Relaxed structures from a DFT study of SOCl2 adsorbed on bare NiAl(110)

They can include metastable forms and reference structures, such as a clean host or a free molecule. Learned potentials proposed many of the starting structures, and made any amorphous part.

A slab (Al32Cl2Ni32OS), relaxed in r2SCAN+rVV10 with the first 32 atoms held:
68
Lattice="11.4299 0 0 -5.7149 8.0822 0 0 0 27" pbc="T T F"
Al 1.429 0 5
Al 4.286 0 5
Al 7.144 0 5
Al 10.001 0 5
Ni 0 2.021 5
Ni 2.857 2.021 5
Ni 5.715 2.021 5
Ni 8.572 2.021 5
Al -1.429 4.041 5
Al 1.429 4.041 5
Al 4.286 4.041 5
Al 7.144 4.041 5
Ni -2.857 6.062 5
Ni 0 6.062 5
Ni 2.857 6.062 5
Ni 5.715 6.062 5
Ni 0 0 7.021
Ni 2.857 0 7.021
Ni 5.715 0 7.021
Ni 8.572 0 7.021
Al -1.429 2.021 7.021
Al 1.429 2.021 7.021
Al 4.286 2.021 7.021
Al 7.144 2.021 7.021
Ni -2.857 4.041 7.021
Ni 0 4.041 7.021
Ni 2.857 4.041 7.021
Ni 5.715 4.041 7.021
Al -4.286 6.062 7.021
Al -1.429 6.062 7.021
Al 1.429 6.062 7.021
Al 4.286 6.062 7.021
Al 1.434 0.007 9.017
Al 4.275 0.028 9.033
Al 7.138 0.022 9.021
Al 10.002 0.022 9.021
Ni 2.829 2.023 9.039
Al -1.416 4.047 8.997
Al 1.438 4.07 8.982
Al 4.28 4.055 9.005
Ni 0.008 6.082 8.999
Ni 2.842 6.072 8.992
Ni 0.017 2.042 9.065
Ni 8.557 2.038 9.099
Ni 5.732 2.056 9.064
Al 7.148 4.059 9.081
Ni -2.832 6.067 9.066
Ni 5.701 6.092 9.095
Ni -0.01 0.031 10.917
Ni 5.711 0.032 10.91
Ni 8.57 0.02 10.894
Ni 5.591 4.046 10.938
Ni 0.078 4.124 10.872
Ni 2.828 4.101 10.894
Ni -2.706 4.195 10.965
Ni -2.866 8.076 10.976
Al -1.399 2.037 11.123
Al 4.265 2.038 11.083
Al 1.44 2.164 11.144
Al 7.159 6.023 11.097
Al -1.358 6.147 11.143
Al 4.229 6.126 11.139
Al 1.438 6.123 11.175
Al 7.08 2.013 11.266
Cl 1.406 0.602 12.856
S 8.959 3.18 12.868
O 7.569 2.291 12.967
Cl 5.896 5.314 12.952

A slab (Al32Cl2Ni32OS), relaxed in r2SCAN+rVV10 with the first 32 atoms held:
68
Lattice="11.4299 0 0 -5.7149 8.0822 0 0 0 27" pbc="T T F"
Al 1.429 0 5
Al 4.286 0 5
Al 7.144 0 5
Al 10.001 0 5
Ni 0 2.021 5
Ni 2.857 2.021 5
Ni 5.715 2.021 5
Ni 8.572 2.021 5
Al -1.429 4.041 5
Al 1.429 4.041 5
Al 4.286 4.041 5
Al 7.144 4.041 5
Ni -2.857 6.062 5
Ni 0 6.062 5
Ni 2.857 6.062 5
Ni 5.715 6.062 5
Ni 0 0 7.021
Ni 2.857 0 7.021
Ni 5.715 0 7.021
Ni 8.572 0 7.021
Al -1.429 2.021 7.021
Al 1.429 2.021 7.021
Al 4.286 2.021 7.021
Al 7.144 2.021 7.021
Ni -2.857 4.041 7.021
Ni 0 4.041 7.021
Ni 2.857 4.041 7.021
Ni 5.715 4.041 7.021
Al -4.286 6.062 7.021
Al -1.429 6.062 7.021
Al 1.429 6.062 7.021
Al 4.286 6.062 7.021
Ni 2.858 2.041 9.041
Ni 8.573 2.017 8.99
Al -1.429 4.033 9.005
Al 4.31 4.035 9.028
Al 7.145 4.029 9.003
Ni -2.862 6.063 8.987
Al -4.282 8.071 9.013
Al -1.447 8.069 8.996
Al 1.426 8.063 9.021
Al 4.293 8.06 9.002
Ni -0.009 1.999 9.081
Ni 5.72 1.999 9.08
Al 1.418 4.03 9.059
Ni 0.004 6.028 9.072
Ni 5.717 6.029 9.051
Ni 2.847 6.053 9.104
Ni 2.918 3.916 10.931
Ni 5.812 4.038 10.935
Ni 8.569 4.012 10.873
Ni -0.096 4.058 10.935
Ni -2.861 8.077 10.926
Ni -0.057 8.063 10.868
Ni 2.892 8.079 10.883
Ni 5.72 8.065 10.894
Al 7.188 1.95 11.15
Al -4.248 6.072 11.131
Al -1.493 6.069 11.134
Al 1.442 1.972 11.174
Al 4.284 1.957 11.177
Al 9.962 1.979 11.153
Al 4.341 6.08 11.181
Al 1.357 6.119 11.255
S 3.174 4.895 12.858
Cl 5.759 2.771 12.982
Cl 0.142 2.855 12.962
O 1.819 5.827 12.963

A slab (Al32Cl2Ni32OS), relaxed in r2SCAN+rVV10 with the first 32 atoms held:
68
Lattice="11.4299 0 0 -5.7149 8.0822 0 0 0 27" pbc="T T F"
Al 1.429 0 5
Al 4.286 0 5
Al 7.144 0 5
Al 10.001 0 5
Ni 0 2.021 5
Ni 2.857 2.021 5
Ni 5.715 2.021 5
Ni 8.572 2.021 5
Al -1.429 4.041 5
Al 1.429 4.041 5
Al 4.286 4.041 5
Al 7.144 4.041 5
Ni -2.857 6.062 5
Ni 0 6.062 5
Ni 2.857 6.062 5
Ni 5.715 6.062 5
Ni 0 0 7.021
Ni 2.857 0 7.021
Ni 5.715 0 7.021
Ni 8.572 0 7.021
Al -1.429 2.021 7.021
Al 1.429 2.021 7.021
Al 4.286 2.021 7.021
Al 7.144 2.021 7.021
Ni -2.857 4.041 7.021
Ni 0 4.041 7.021
Ni 2.857 4.041 7.021
Ni 5.715 4.041 7.021
Al -4.286 6.062 7.021
Al -1.429 6.062 7.021
Al 1.429 6.062 7.021
Al 4.286 6.062 7.021
Al 4.278 0.009 9.024
Ni 5.747 1.986 9.042
Ni 8.559 1.983 8.992
Al -1.473 4.042 8.985
Al 4.337 4.036 8.976
Al 7.16 4.036 8.974
Ni -2.892 6.091 8.985
Ni 5.736 6.087 9.032
Al 4.28 8.067 9.037
Al 1.424 0.028 9.052
Ni -0.008 2.041 9.076
Ni 2.869 2.031 9.091
Al 1.42 4.041 9.09
Ni -0.009 6.065 9.068
Al 1.445 8.05 9.065
Ni 2.868 6.017 9.155
Ni 5.832 4.034 10.902
Ni -0.265 4.058 10.945
Ni 8.488 4.05 10.92
Ni 2.824 0.04 10.977
Ni 0.007 0.055 10.975
Ni 3.11 4.008 10.959
Al -1.55 6.048 11.018
Ni -0.001 8.022 10.965
Ni 2.866 8.067 11.015
Al 7.188 2.002 11.112
Al 1.389 2.072 11.146
Al 4.398 2.071 11.093
Al 9.929 2.076 11.063
Al 4.383 5.973 11.128
Al -4.265 6.08 11.12
Al 1.39 6.03 11.168
O 0.833 4.903 12.512
S 2.014 3.696 12.78
Cl 4.264 0.663 12.9
Cl 4.202 7.403 12.916

A slab (Al32Cl2Ni32OS), relaxed in r2SCAN+rVV10 with the first 32 atoms held:
68
Lattice="11.4299 0 0 -5.7149 8.0822 0 0 0 27" pbc="T T F"
Al 1.429 0 5
Al 4.286 0 5
Al 7.144 0 5
Al 10.001 0 5
Ni 0 2.021 5
Ni 2.857 2.021 5
Ni 5.715 2.021 5
Ni 8.572 2.021 5
Al -1.429 4.041 5
Al 1.429 4.041 5
Al 4.286 4.041 5
Al 7.144 4.041 5
Ni -2.857 6.062 5
Ni 0 6.062 5
Ni 2.857 6.062 5
Ni 5.715 6.062 5
Ni 0 0 7.021
Ni 2.857 0 7.021
Ni 5.715 0 7.021
Ni 8.572 0 7.021
Al -1.429 2.021 7.021
Al 1.429 2.021 7.021
Al 4.286 2.021 7.021
Al 7.144 2.021 7.021
Ni -2.857 4.041 7.021
Ni 0 4.041 7.021
Ni 2.857 4.041 7.021
Ni 5.715 4.041 7.021
Al -4.286 6.062 7.021
Al -1.429 6.062 7.021
Al 1.429 6.062 7.021
Al 4.286 6.062 7.021
Al 4.277 0.011 9.044
Al 7.138 0.032 8.99
Al 10.003 0.008 8.994
Ni 0.01 1.999 8.985
Al -1.399 4.05 8.995
Al 1.425 4.051 9
Al 4.235 4.054 8.977
Ni 0.012 6.089 8.986
Ni 5.712 6.05 9.039
Al -4.263 8.072 9.03
Ni 2.844 2.019 9.11
Ni 8.571 2.046 9.065
Ni 5.732 2.066 9.085
Al 7.158 4.05 9.103
Ni -2.858 6.048 9.125
Ni 2.833 6.099 9.073
Ni 5.774 0.025 10.906
Ni 8.563 0.055 10.872
Ni 0.047 4.031 10.899
Ni 2.79 4.037 10.907
Ni 5.48 4.041 10.932
Ni 5.705 8.042 10.888
Ni -2.579 4.033 10.975
Ni -2.871 8.007 10.998
Al -1.327 1.965 11.114
Al 1.389 2.004 11.147
Al 4.278 1.984 11.139
Al -1.33 6.071 11.141
Al 4.242 6.143 11.139
Al 7.153 2.011 11.235
Al 7.12 6.034 11.174
Al 1.399 6.111 11.169
O 7.737 3.192 12.524
S 6.542 4.387 12.773
Cl 2.894 1.265 12.998
Cl 2.917 5.259 12.98

A slab (Al32Cl2Ni32OS), relaxed in r2SCAN+rVV10 with the first 32 atoms held:
68
Lattice="11.4299 0 0 -5.7149 8.0822 0 0 0 27" pbc="T T F"
Al 1.429 0 5
Al 4.286 0 5
Al 7.144 0 5
Al 10.001 0 5
Ni 0 2.021 5
Ni 2.857 2.021 5
Ni 5.715 2.021 5
Ni 8.572 2.021 5
Al -1.429 4.041 5
Al 1.429 4.041 5
Al 4.286 4.041 5
Al 7.144 4.041 5
Ni -2.857 6.062 5
Ni 0 6.062 5
Ni 2.857 6.062 5
Ni 5.715 6.062 5
Ni 0 0 7.021
Ni 2.857 0 7.021
Ni 5.715 0 7.021
Ni 8.572 0 7.021
Al -1.429 2.021 7.021
Al 1.429 2.021 7.021
Al 4.286 2.021 7.021
Al 7.144 2.021 7.021
Ni -2.857 4.041 7.021
Ni 0 4.041 7.021
Ni 2.857 4.041 7.021
Ni 5.715 4.041 7.021
Al -4.286 6.062 7.021
Al -1.429 6.062 7.021
Al 1.429 6.062 7.021
Al 4.286 6.062 7.021
Al 1.431 0 9.04
Al 4.287 0.001 9.043
Al 7.141 0.001 9.04
Al 10.001 0.002 9.041
Ni 0.001 2.019 9.014
Ni 2.858 2.021 9.015
Ni 5.715 2.022 9.015
Ni 8.571 2.021 9.015
Al -1.429 4.041 9.042
Al 1.428 4.041 9.043
Al 4.285 4.04 9.04
Al 7.145 4.041 9.042
Ni -2.856 6.062 9.015
Ni 0 6.062 9.015
Ni 2.855 6.062 9.013
Ni 5.717 6.062 9.012
Ni 0.004 0.002 10.943
Ni 2.857 0.001 10.948
Ni 5.716 0.002 10.947
Ni 8.567 0.003 10.943
Ni -2.856 4.041 10.946
Ni -0.001 4.041 10.947
Ni 2.859 4.043 10.947
Ni 5.712 4.041 10.944
Al -1.428 2.02 11.144
Al 1.428 2.022 11.146
Al 4.287 2.021 11.147
Al 7.142 2.024 11.148
Al -4.283 6.061 11.143
Al -1.428 6.063 11.145
Al 1.426 6.063 11.142
Al 4.287 6.066 11.123
S 4.467 6.086 14.067
O 5.759 5.758 14.607
Cl 3.046 4.799 14.931
Cl 3.838 7.891 14.939

A slab (Al32Cl2Ni32OS), relaxed in r2SCAN+rVV10 with the first 32 atoms held:
68
Lattice="11.4299 0 0 -5.7149 8.0822 0 0 0 27" pbc="T T F"
Al 1.429 0 5
Al 4.286 0 5
Al 7.144 0 5
Al 10.001 0 5
Ni 0 2.021 5
Ni 2.857 2.021 5
Ni 5.715 2.021 5
Ni 8.572 2.021 5
Al -1.429 4.041 5
Al 1.429 4.041 5
Al 4.286 4.041 5
Al 7.144 4.041 5
Ni -2.857 6.062 5
Ni 0 6.062 5
Ni 2.857 6.062 5
Ni 5.715 6.062 5
Ni 0 0 7.021
Ni 2.857 0 7.021
Ni 5.715 0 7.021
Ni 8.572 0 7.021
Al -1.429 2.021 7.021
Al 1.429 2.021 7.021
Al 4.286 2.021 7.021
Al 7.144 2.021 7.021
Ni -2.857 4.041 7.021
Ni 0 4.041 7.021
Ni 2.857 4.041 7.021
Ni 5.715 4.041 7.021
Al -4.286 6.062 7.021
Al -1.429 6.062 7.021
Al 1.429 6.062 7.021
Al 4.286 6.062 7.021
Al 1.432 0.001 9.039
Al 4.286 0 9.044
Al 7.14 0.001 9.039
Al 10.001 0.002 9.041
Ni 0.001 2.02 9.014
Ni 2.858 2.021 9.015
Ni 5.715 2.021 9.016
Ni 8.571 2.02 9.015
Al -1.429 4.04 9.041
Al 1.427 4.041 9.043
Al 4.287 4.04 9.038
Al 7.145 4.04 9.043
Ni -2.857 6.061 9.016
Ni -0.001 6.061 9.015
Ni 2.855 6.062 9.013
Ni 5.718 6.062 9.012
Ni 0.008 0.002 10.942
Ni 2.856 0.001 10.948
Ni 5.716 0.001 10.948
Ni 8.565 0.002 10.942
Ni -2.856 4.041 10.946
Ni -0.002 4.041 10.946
Ni 2.861 4.043 10.944
Ni 5.712 4.042 10.944
Al 1.429 2.023 11.146
Al 4.286 2.022 11.148
Al 7.144 2.023 11.148
Al 10.001 2.019 11.145
Al -4.284 6.061 11.145
Al -1.429 6.063 11.146
Al 1.426 6.061 11.144
Al 4.287 6.065 11.119
S 4.264 6.518 14.069
O 4.257 7.843 14.625
Cl 2.648 5.46 14.904
Cl 5.858 5.462 14.944

A slab (Al32Cl2Ni32OS), relaxed in r2SCAN+rVV10 with the first 32 atoms held:
68
Lattice="11.4299 0 0 -5.7149 8.0822 0 0 0 27" pbc="T T F"
Al 1.429 0 5
Al 4.286 0 5
Al 7.144 0 5
Al 10.001 0 5
Ni 0 2.021 5
Ni 2.857 2.021 5
Ni 5.715 2.021 5
Ni 8.572 2.021 5
Al -1.429 4.041 5
Al 1.429 4.041 5
Al 4.286 4.041 5
Al 7.144 4.041 5
Ni -2.857 6.062 5
Ni 0 6.062 5
Ni 2.857 6.062 5
Ni 5.715 6.062 5
Ni 0 0 7.021
Ni 2.857 0 7.021
Ni 5.715 0 7.021
Ni 8.572 0 7.021
Al -1.429 2.021 7.021
Al 1.429 2.021 7.021
Al 4.286 2.021 7.021
Al 7.144 2.021 7.021
Ni -2.857 4.041 7.021
Ni 0 4.041 7.021
Ni 2.857 4.041 7.021
Ni 5.715 4.041 7.021
Al -4.286 6.062 7.021
Al -1.429 6.062 7.021
Al 1.429 6.062 7.021
Al 4.286 6.062 7.021
Al 1.432 0.001 9.039
Al 4.286 0 9.044
Al 7.14 0.001 9.039
Al 10.001 0.002 9.041
Ni 0.001 2.019 9.014
Ni 2.858 2.021 9.015
Ni 5.715 2.021 9.015
Ni 8.571 2.02 9.015
Al -1.429 4.04 9.041
Al 1.428 4.04 9.043
Al 4.286 4.039 9.038
Al 7.145 4.04 9.042
Ni -2.857 6.061 9.015
Ni -0.001 6.061 9.015
Ni 2.855 6.062 9.013
Ni 5.718 6.062 9.013
Ni 0.007 0.002 10.942
Ni 2.856 0.001 10.948
Ni 5.716 0.001 10.948
Ni 8.565 0.002 10.942
Ni -2.856 4.041 10.946
Ni -0.002 4.041 10.946
Ni 2.861 4.043 10.945
Ni 5.712 4.042 10.943
Al 1.429 2.023 11.147
Al 4.287 2.022 11.147
Al 7.144 2.023 11.148
Al 10.001 2.019 11.146
Al -4.284 6.06 11.145
Al -1.429 6.062 11.146
Al 1.426 6.061 11.144
Al 4.286 6.064 11.12
S 4.338 6.496 14.064
O 4.253 7.814 14.629
Cl 6.053 5.561 14.855
Cl 2.854 5.309 14.966

A slab (Al32Cl2Ni32OS), relaxed in r2SCAN+rVV10 with the first 32 atoms held:
68
Lattice="11.4299 0 0 -5.7149 8.0822 0 0 0 27" pbc="T T F"
Al 1.429 0 5
Al 4.286 0 5
Al 7.144 0 5
Al 10.001 0 5
Ni 0 2.021 5
Ni 2.857 2.021 5
Ni 5.715 2.021 5
Ni 8.572 2.021 5
Al -1.429 4.041 5
Al 1.429 4.041 5
Al 4.286 4.041 5
Al 7.144 4.041 5
Ni -2.857 6.062 5
Ni 0 6.062 5
Ni 2.857 6.062 5
Ni 5.715 6.062 5
Ni 0 0 7.021
Ni 2.857 0 7.021
Ni 5.715 0 7.021
Ni 8.572 0 7.021
Al -1.429 2.021 7.021
Al 1.429 2.021 7.021
Al 4.286 2.021 7.021
Al 7.144 2.021 7.021
Ni -2.857 4.041 7.021
Ni 0 4.041 7.021
Ni 2.857 4.041 7.021
Ni 5.715 4.041 7.021
Al -4.286 6.062 7.021
Al -1.429 6.062 7.021
Al 1.429 6.062 7.021
Al 4.286 6.062 7.021
Al 1.431 0.001 9.04
Al 4.287 0.001 9.043
Al 7.142 0.002 9.041
Al 10 0.003 9.04
Ni 0 2.02 9.014
Ni 2.858 2.022 9.015
Ni 5.715 2.022 9.014
Ni 8.572 2.021 9.016
Al -1.429 4.041 9.042
Al 1.427 4.041 9.042
Al 4.285 4.04 9.04
Al 7.146 4.041 9.041
Ni -2.857 6.062 9.015
Ni -0.001 6.062 9.014
Ni 2.856 6.062 9.013
Ni 5.717 6.063 9.013
Ni 0.001 0.002 10.941
Ni 2.858 0.002 10.947
Ni 5.715 0.002 10.947
Ni 8.569 0.003 10.945
Ni -2.857 4.042 10.947
Ni 0 4.041 10.947
Ni 2.856 4.042 10.946
Ni 5.714 4.042 10.942
Al -1.428 2.021 11.145
Al 1.428 2.021 11.145
Al 4.288 2.022 11.146
Al 7.142 2.024 11.147
Al -4.283 6.062 11.144
Al -1.429 6.063 11.145
Al 1.424 6.063 11.141
Al 4.288 6.064 11.123
S 4.488 6.092 14.037
O 5.82 6.02 14.574
Cl 3.347 4.557 14.909
Cl 3.524 7.743 14.907

A slab (Al32Cl2Ni32OS), relaxed in rev-vdW-DF2 with the first 32 atoms held:
68
Lattice="11.5225 0 0 -5.7612 8.1476 0 0 0 27.2187" pbc="T T F"
Al 1.441 0 5.04
Al 4.321 0 5.04
Al 7.202 0 5.04
Al 10.082 0 5.04
Ni 0 2.037 5.04
Ni 2.88 2.037 5.04
Ni 5.761 2.037 5.04
Ni 8.641 2.037 5.04
Al -1.441 4.074 5.04
Al 1.441 4.074 5.04
Al 4.321 4.074 5.04
Al 7.202 4.074 5.04
Ni -2.88 6.111 5.04
Ni 0 6.111 5.04
Ni 2.88 6.111 5.04
Ni 5.761 6.111 5.04
Ni 0 0 7.078
Ni 2.88 0 7.078
Ni 5.761 0 7.078
Ni 8.641 0 7.078
Al -1.441 2.037 7.078
Al 1.441 2.037 7.078
Al 4.321 2.037 7.078
Al 7.202 2.037 7.078
Ni -2.88 4.074 7.078
Ni 0 4.074 7.078
Ni 2.88 4.074 7.078
Ni 5.761 4.074 7.078
Al -4.321 6.111 7.078
Al -1.441 6.111 7.078
Al 1.441 6.111 7.078
Al 4.321 6.111 7.078
Al 1.443 0.001 9.117
Al 4.321 0.001 9.118
Al 7.199 0.001 9.117
Al 10.081 0.002 9.115
Ni 0 2.036 9.083
Ni 2.881 2.038 9.084
Ni 5.761 2.038 9.083
Ni 8.642 2.037 9.085
Al -1.44 4.074 9.118
Al 1.438 4.073 9.118
Al 4.321 4.072 9.115
Al 7.204 4.073 9.117
Ni -2.879 6.111 9.084
Ni -0.001 6.111 9.084
Ni 2.878 6.111 9.081
Ni 5.765 6.111 9.08
Ni 0.001 0.002 11.035
Ni 2.881 0.001 11.04
Ni 5.761 0.001 11.04
Ni 8.639 0.002 11.038
Ni -2.88 4.074 11.04
Ni -0.001 4.074 11.04
Ni 2.879 4.073 11.038
Ni 5.762 4.073 11.035
Al -1.44 2.037 11.248
Al 1.439 2.036 11.248
Al 4.322 2.038 11.248
Al 7.2 2.039 11.249
Al -4.319 6.111 11.246
Al -1.44 6.111 11.247
Al 1.437 6.112 11.244
Al 4.323 6.112 11.211
S 4.514 6.105 14.176
O 5.862 6.063 14.716
Cl 3.395 4.504 15.044
Cl 3.492 7.757 15.068

A slab (Al32Cl2Ni32OS), relaxed in vdW-DF2 with the first 32 atoms held:
68
Lattice="11.7522 0 0 -5.8761 8.3101 0 0 0 27.7614" pbc="T T F"
Al 1.469 0 5.141
Al 4.407 0 5.141
Al 7.346 0 5.141
Al 10.283 0 5.141
Ni 0 2.078 5.141
Ni 2.938 2.078 5.141
Ni 5.876 2.078 5.141
Ni 8.814 2.078 5.141
Al -1.469 4.155 5.141
Al 1.469 4.155 5.141
Al 4.407 4.155 5.141
Al 7.346 4.155 5.141
Ni -2.938 6.233 5.141
Ni 0 6.233 5.141
Ni 2.938 6.233 5.141
Ni 5.876 6.233 5.141
Ni 0 0 7.219
Ni 2.938 0 7.219
Ni 5.876 0 7.219
Ni 8.814 0 7.219
Al -1.469 2.078 7.219
Al 1.469 2.078 7.219
Al 4.407 2.078 7.219
Al 7.346 2.078 7.219
Ni -2.938 4.155 7.219
Ni 0 4.155 7.219
Ni 2.938 4.155 7.219
Ni 5.876 4.155 7.219
Al -4.407 6.233 7.219
Al -1.469 6.233 7.219
Al 1.469 6.233 7.219
Al 4.407 6.233 7.219
Al 7.338 0.009 9.245
Al 10.223 0.005 9.228
Ni 5.893 2.098 9.204
Al 1.48 4.131 9.248
Al 7.324 4.181 9.25
Ni 0.037 6.217 9.209
Al -1.416 8.309 9.242
Ni 2.92 2.023 9.324
Ni -0.015 2.073 9.333
Ni 8.814 2.115 9.3
Al -1.46 4.163 9.285
Al 4.408 4.152 9.303
Ni 2.942 6.202 9.284
Ni -2.955 6.258 9.296
Al -4.422 8.308 9.394
Ni 5.848 6.28 9.462
Ni 8.705 0.013 11.21
Ni 0.064 4.109 11.201
Ni 2.894 4.124 11.226
Ni 5.906 4.176 11.237
Ni 8.775 4.193 11.188
Ni 0.087 8.297 11.238
Ni 3.301 0.003 11.263
Ni 11.385 0.076 11.259
Al -1.346 6.158 11.408
Al 1.495 2.061 11.512
Al 4.486 2.116 11.462
Al 7.299 2.105 11.459
Al 1.452 6.211 11.463
Al 7.372 6.188 11.536
Al 10.144 2.159 11.775
Al 4.318 6.233 11.761
O -3.824 7.448 12.756
S 0.854 0.386 13.135
Cl 4.344 5.919 13.939
Cl -1.535 2.411 13.969

A slab (Al32Cl2Ni32OS), relaxed in rev-vdW-DF2 with the first 32 atoms held:
68
Lattice="11.5225 0 0 -5.7612 8.1476 0 0 0 27.2187" pbc="T T F"
Al 1.441 0 5.04
Al 4.321 0 5.04
Al 7.202 0 5.04
Al 10.082 0 5.04
Ni 0 2.037 5.04
Ni 2.88 2.037 5.04
Ni 5.761 2.037 5.04
Ni 8.641 2.037 5.04
Al -1.441 4.074 5.04
Al 1.441 4.074 5.04
Al 4.321 4.074 5.04
Al 7.202 4.074 5.04
Ni -2.88 6.111 5.04
Ni 0 6.111 5.04
Ni 2.88 6.111 5.04
Ni 5.761 6.111 5.04
Ni 0 0 7.078
Ni 2.88 0 7.078
Ni 5.761 0 7.078
Ni 8.641 0 7.078
Al -1.441 2.037 7.078
Al 1.441 2.037 7.078
Al 4.321 2.037 7.078
Al 7.202 2.037 7.078
Ni -2.88 4.074 7.078
Ni 0 4.074 7.078
Ni 2.88 4.074 7.078
Ni 5.761 4.074 7.078
Al -4.321 6.111 7.078
Al -1.441 6.111 7.078
Al 1.441 6.111 7.078
Al 4.321 6.111 7.078
Al 1.448 0.008 9.096
Al 4.312 0.028 9.102
Al 7.193 0.022 9.093
Al 10.079 0.022 9.086
Ni 2.853 2.037 9.115
Ni 0.017 2.058 9.141
Ni 5.779 2.073 9.131
Al -1.426 4.077 9.07
Al 1.452 4.104 9.054
Al 4.313 4.089 9.075
Ni -2.853 6.115 9.135
Ni 0.006 6.131 9.068
Ni 2.863 6.123 9.057
Ni 8.623 2.056 9.183
Al 7.206 4.093 9.156
Ni 5.748 6.14 9.174
Ni 5.756 0.032 11.002
Ni 8.637 0.018 10.98
Ni 11.494 0.027 10.992
Ni 2.853 4.138 10.986
Ni 5.632 4.078 11.016
Ni -2.728 4.243 11.047
Ni 0.084 4.165 10.96
Ni -2.87 8.144 11.057
Al -1.408 2.051 11.222
Al 4.3 2.058 11.188
Al 1.449 2.186 11.241
Al -4.302 6.087 11.196
Al 4.259 6.174 11.24
Al -1.365 6.198 11.251
Al 1.45 6.174 11.279
Al 7.131 2.026 11.361
Cl 1.438 0.651 12.98
S 9.039 3.213 12.967
O 7.636 2.31 13.067
Cl 5.979 5.383 13.072

A slab (Al32Cl2Ni32OS), relaxed in vdW-DF2 with the first 32 atoms held:
68
Lattice="11.7522 0 0 -5.8761 8.3101 0 0 0 27.7614" pbc="T T F"
Al 1.469 0 5.141
Al 4.407 0 5.141
Al 7.346 0 5.141
Al 10.283 0 5.141
Ni 0 2.078 5.141
Ni 2.938 2.078 5.141
Ni 5.876 2.078 5.141
Ni 8.814 2.078 5.141
Al -1.469 4.155 5.141
Al 1.469 4.155 5.141
Al 4.407 4.155 5.141
Al 7.346 4.155 5.141
Ni -2.938 6.233 5.141
Ni 0 6.233 5.141
Ni 2.938 6.233 5.141
Ni 5.876 6.233 5.141
Ni 0 0 7.219
Ni 2.938 0 7.219
Ni 5.876 0 7.219
Ni 8.814 0 7.219
Al -1.469 2.078 7.219
Al 1.469 2.078 7.219
Al 4.407 2.078 7.219
Al 7.346 2.078 7.219
Ni -2.938 4.155 7.219
Ni 0 4.155 7.219
Ni 2.938 4.155 7.219
Ni 5.876 4.155 7.219
Al -4.407 6.233 7.219
Al -1.469 6.233 7.219
Al 1.469 6.233 7.219
Al 4.407 6.233 7.219
Al 4.41 0.016 9.245
Al 10.28 0.005 9.247
Al 4.38 4.157 9.238
Ni -0.003 6.244 9.223
Ni 2.922 6.242 9.201
Al 7.335 0.005 9.277
Ni 0.021 2.097 9.331
Ni 2.912 2.073 9.287
Ni 5.887 2.093 9.27
Al -1.456 4.14 9.27
Al 1.487 4.167 9.252
Ni -2.924 6.213 9.302
Ni 5.89 6.229 9.341
Al -4.406 8.303 9.306
Ni 8.8 2.079 9.383
Al 7.366 4.157 9.371
Ni 2.991 0.022 11.197
Ni 5.843 0 11.212
Ni 0.109 4.203 11.174
Ni 2.924 4.167 11.215
Ni 5.712 4.158 11.181
Ni 2.952 8.279 11.181
Ni 5.816 8.308 11.196
Ni -2.781 4.372 11.291
Al 4.33 6.236 11.443
Al -1.431 2.039 11.496
Al 4.381 2.082 11.457
Al -1.384 6.312 11.472
Al 1.48 6.263 11.484
Al 7.22 2.003 11.569
Al -4.385 6.261 11.606
Al 1.477 2.104 11.745
O 7.739 2.375 13.247
S 9.214 3.231 13.225
Cl 6.732 6.249 13.727
Cl 1.453 1.922 13.933
